Relaxed point defects in Se2In2S (R3m)

Each is one defect in a periodic cell, named by the atoms that it adds and removes. Nearby atoms may have rearranged, and its site needn't be the most stable one. Unless it was free, the lattice is the bulk crystal's, which may come from another functional.

One Se vacancy (In20S10Se19, charge -1, atomic moments summing to 0.6 μB), relaxed in r2SCAN+rVV10:
49
Lattice="9.9858 -3.4592 0 -3.9943 2.3061 -9.5105 0 13.8367 0" pbc="T T T"
Se -3.926 9.231 -9.476
Se -1.815 12.647 -9.47
Se -0.193 2.331 -9.361
Se 3.918 2.334 -9.444
Se -2.071 5.589 -9.398
Se 2.043 5.78 -9.446
Se 0.093 9.168 -9.438
Se 4.22 9.317 -9.423
Se 2.277 12.708 -9.4
In 5.973 3.452 -8.269
In -0.046 6.805 -8.26
In 2.135 10.361 -8.257
In 6.286 10.651 -8.274
In 0.194 13.831 -8.255
In 4.414 0.018 -8.225
In -2.583 3.12 -8.248
In 1.886 3.457 -8.226
In 4.082 6.973 -8.249
In -1.905 10.366 -8.243
S 3.934 0.005 -5.789
S -2.09 3.406 -5.82
S 1.934 3.439 -5.796
S 5.94 3.433 -5.832
S -0.029 6.868 -5.828
S 3.981 6.886 -5.821
S -2.027 10.334 -5.821
S 1.987 10.342 -5.83
S 5.965 10.335 -5.817
S -0.017 13.797 -5.823
In 7.888 -2.254 -4.289
In 5.938 1.126 -4.289
In -0.031 4.626 -4.269
In 3.974 4.619 -4.283
In 7.963 4.617 -4.298
In 1.988 8.098 -4.292
In 5.983 8.11 -4.266
In -0.028 11.559 -4.297
In 3.972 11.569 -4.283
In 1.94 1.168 -4.237
Se -0.071 2.328 -2.886
Se 3.962 2.347 -2.891
Se 7.946 2.336 -2.925
Se 1.979 5.809 -2.915
Se 5.98 5.808 -2.919
Se -0.018 9.259 -2.932
Se 3.982 9.263 -2.909
Se 7.994 9.288 -2.903
Se 1.949 12.691 -2.89
Se 5.919 -1.123 -2.844
